Relaxed structures: Fm-3m Rb2O(111) on F-43m AlAs(111)A

3 cells of Rb2O(111) on 4 of AlAs(111)A, with [11-2] along [10-1]; the film is strained by −2.4% and −2.4% in the plane and +3.9% along its normal. The learned potential PET-MAD placed the film on the substrate, for up to three pairs of terminations. DFT then relaxed up to 6 Å on each side of the interface, with the rest of the substrate held and the rest of the film rigid, and the same atoms of each slab alone.

The interface (28 Al, 28 As, 15 O and 30 Rb atoms), relaxed in r2SCAN+rVV10:
101
Lattice="8.0146 0 0 4.0073 6.9409 0 0 0 56" pbc="T T F"
Al 8.012 4.636 6.793
As 4.006 2.316 7.557
As 8.014 2.434 7.79
As 6.104 5.73 7.793
As 9.919 5.732 7.791
Al 8.009 0.007 8.294
Al 4.006 0.179 8.679
Al 2.153 3.388 8.676
Al 5.858 3.384 8.676
As 0 0 10.872
As 4.008 0.005 11.104
As 2.009 3.467 11.102
As 6.006 3.466 11.102
Al 2.004 1.157 11.851
Al 6.011 1.157 11.851
Al 4.007 4.627 11.851
Al 8.015 4.627 11.851
As 2.004 1.157 14.305
As 6.011 1.157 14.305
As 4.007 4.627 14.305
As 8.015 4.627 14.305
Al 4.007 2.314 15.123
Al 8.015 2.314 15.123
Al 6.011 5.784 15.123
Al 10.018 5.784 15.123
As 4.007 2.314 17.577
As 8.015 2.314 17.577
As 6.011 5.784 17.577
As 10.018 5.784 17.577
Al 0 0 18.395
Al 4.007 0 18.395
Al 2.004 3.47 18.395
Al 6.011 3.47 18.395
As 0 0 20.849
As 4.007 0 20.849
As 2.004 3.47 20.849
As 6.011 3.47 20.849
Al 2.004 1.157 21.667
Al 6.011 1.157 21.667
Al 4.007 4.627 21.667
Al 8.015 4.627 21.667
As 2 1.14 24.119
As 6.039 1.168 24.119
As 4.004 4.646 24.12
As 8.027 4.635 24.142
Al 4.014 2.318 24.857
Al 8.041 2.316 24.999
Al 6.008 5.777 24.999
Al 10.032 5.813 24.997
As 4.014 2.32 27.359
As 8.057 2.078 27.485
Al 6.175 3.534 27.472
Al 9.909 3.594 27.481
As 5.793 5.886 27.486
As 10.257 5.961 27.485
Al 8.008 6.789 27.493
Rb 0.079 0.056 30.519
Rb 8.094 4.694 30.701
Rb 4.103 2.396 30.821
O 2.803 0.071 31.889
O 6.755 2.425 31.906
O 2.743 4.675 31.902
Rb 5.486 0.062 32.785
Rb 1.388 2.349 32.779
Rb 5.423 4.761 32.796
Rb 2.789 0.088 34.803
Rb 6.761 2.409 34.804
Rb 2.755 4.685 34.802
O 5.438 0.081 35.839
O 1.431 2.395 35.839
O 5.438 4.708 35.839
Rb 0.094 0.08 36.845
Rb 4.101 2.394 36.845
Rb 8.109 4.708 36.845
Rb 5.437 0.081 38.856
Rb 1.43 2.394 38.856
Rb 5.437 4.708 38.856
O 0.095 0.081 39.863
O 4.102 2.395 39.863
O 8.11 4.708 39.863
Rb 2.766 0.08 40.869
Rb 6.773 2.394 40.869
Rb 2.766 4.708 40.869
Rb 0.094 0.081 42.88
Rb 4.102 2.394 42.88
Rb 8.109 4.708 42.88
O 2.766 0.081 43.887
O 6.774 2.395 43.887
O 2.766 4.708 43.887
Rb 5.436 0.078 44.92
Rb 1.429 2.392 44.92
Rb 5.436 4.705 44.92
Rb 2.768 0.079 46.949
Rb 6.776 2.393 46.949
Rb 2.768 4.706 46.949
O 5.436 0.08 47.934
O 1.428 2.394 47.934
O 5.436 4.707 47.934
Rb 0.095 0.076 49.145
Rb 4.103 2.39 49.145
Rb 8.11 4.703 49.145

The strained slab of Fm-3m Rb2O(111) alone (15 O and 30 Rb atoms), relaxed in r2SCAN+rVV10:
45
Lattice="8.0146 0 0 4.0073 6.9409 0 0 0 32" pbc="T T F"
Rb 0.106 0.094 6.814
Rb 4.113 2.408 6.814
Rb 8.12 4.722 6.814
O 2.777 0.095 7.949
O 6.785 2.409 7.949
O 2.777 4.722 7.949
Rb 5.449 0.096 8.949
Rb 1.442 2.409 8.949
Rb 5.449 4.723 8.949
Rb 2.779 0.096 10.96
Rb 6.787 2.41 10.96
Rb 2.779 4.723 10.96
O 5.452 0.097 11.975
O 1.445 2.411 11.975
O 5.452 4.724 11.975
Rb 0.108 0.096 12.981
Rb 4.115 2.41 12.981
Rb 8.123 4.724 12.981
Rb 5.451 0.097 14.992
Rb 1.444 2.41 14.992
Rb 5.451 4.724 14.992
O 0.109 0.097 15.999
O 4.116 2.411 15.999
O 8.123 4.724 15.999
Rb 2.78 0.096 17.005
Rb 6.787 2.41 17.005
Rb 2.78 4.724 17.005
Rb 0.108 0.097 19.016
Rb 4.116 2.41 19.016
Rb 8.123 4.724 19.016
O 2.78 0.097 20.023
O 6.788 2.411 20.023
O 2.78 4.724 20.023
Rb 5.45 0.094 21.056
Rb 1.443 2.408 21.056
Rb 5.45 4.721 21.056
Rb 2.782 0.095 23.085
Rb 6.79 2.409 23.085
Rb 2.782 4.722 23.085
O 5.45 0.096 24.07
O 1.442 2.41 24.07
O 5.45 4.723 24.07
Rb 0.109 0.092 25.281
Rb 4.117 2.406 25.281
Rb 8.124 4.719 25.281

The interface (28 Al, 28 As, 15 O and 30 Rb atoms), relaxed in r2SCAN+rVV10:
101
Lattice="8.0146 0 0 4.0073 6.9409 0 0 0 57.6" pbc="T T F"
As 4.052 2.343 6.994
As 7.966 2.342 6.995
As 6.01 5.733 6.994
Al 6.008 3.475 8.043
Al 0.438 0.255 8.072
Al 3.571 0.254 8.072
Al 2.001 2.975 8.069
As 6.01 3.473 10.505
As 10.016 3.497 10.474
As 8.032 6.933 10.478
As 12.004 6.933 10.478
Al 2.002 1.162 11.299
Al 6.01 1.178 11.293
Al 4.021 4.622 11.294
Al 7.997 4.621 11.294
As 2.004 1.157 13.757
As 6.011 1.157 13.757
As 4.007 4.627 13.757
As 8.015 4.627 13.757
Al 4.007 2.314 14.575
Al 8.015 2.314 14.575
Al 6.011 5.784 14.575
Al 10.018 5.784 14.575
As 4.007 2.314 17.029
As 8.015 2.314 17.029
As 6.011 5.784 17.029
As 10.018 5.784 17.029
Al 0 0 17.846
Al 4.007 0 17.846
Al 2.004 3.47 17.846
Al 6.011 3.47 17.846
As 0 0 20.3
As 4.007 0 20.3
As 2.004 3.47 20.3
As 6.011 3.47 20.3
Al 2.004 1.157 21.118
Al 6.011 1.157 21.118
Al 4.007 4.627 21.118
Al 8.015 4.627 21.118
As 2.004 1.157 23.572
As 6.011 1.157 23.572
As 4.007 4.627 23.572
As 8.015 4.627 23.572
Al 4 2.319 24.316
Al 8.025 2.319 24.308
Al 10.02 5.774 24.314
Al 6.014 5.785 24.605
As 7.995 2.287 26.738
As 4.039 2.309 26.754
As 10.024 5.801 26.75
Al 2.003 3.462 26.985
As 6.025 5.785 27.393
Al 4.252 0.141 27.877
Al 7.794 0.119 27.876
Al 6.028 3.205 27.88
As 6.03 1.152 29.468
Rb 0.678 1.122 31.985
Rb 4.819 3.384 32.014
Rb 8.819 5.825 32.006
O 3.445 1.127 33.302
O 7.45 3.44 33.293
O 3.442 5.76 33.293
Rb 2.106 3.437 34.133
Rb 6.116 5.761 34.139
Rb 6.116 1.129 34.204
Rb 3.432 1.129 36.187
Rb 7.461 3.456 36.183
Rb 3.453 5.74 36.181
O 6.118 1.128 37.231
O 2.111 3.442 37.231
O 6.118 5.755 37.231
Rb 0.775 1.127 38.237
Rb 4.782 3.441 38.237
Rb 8.789 5.755 38.237
Rb 6.118 1.127 40.248
Rb 2.111 3.441 40.248
Rb 6.118 5.755 40.248
O 0.775 1.128 41.255
O 4.783 3.442 41.255
O 8.79 5.755 41.255
Rb 3.446 1.127 42.261
Rb 7.453 3.441 42.261
Rb 3.446 5.755 42.261
Rb 0.775 1.127 44.272
Rb 4.782 3.441 44.272
Rb 8.789 5.755 44.272
O 3.447 1.128 45.279
O 7.454 3.442 45.279
O 3.447 5.755 45.279
Rb 6.117 1.125 46.312
Rb 2.109 3.439 46.312
Rb 6.117 5.753 46.312
Rb 3.449 1.126 48.34
Rb 7.456 3.44 48.34
Rb 3.449 5.753 48.34
O 6.116 1.127 49.326
O 2.109 3.441 49.326
O 6.116 5.755 49.326
Rb 0.776 1.123 50.536
Rb 4.783 3.437 50.536
Rb 8.79 5.75 50.536
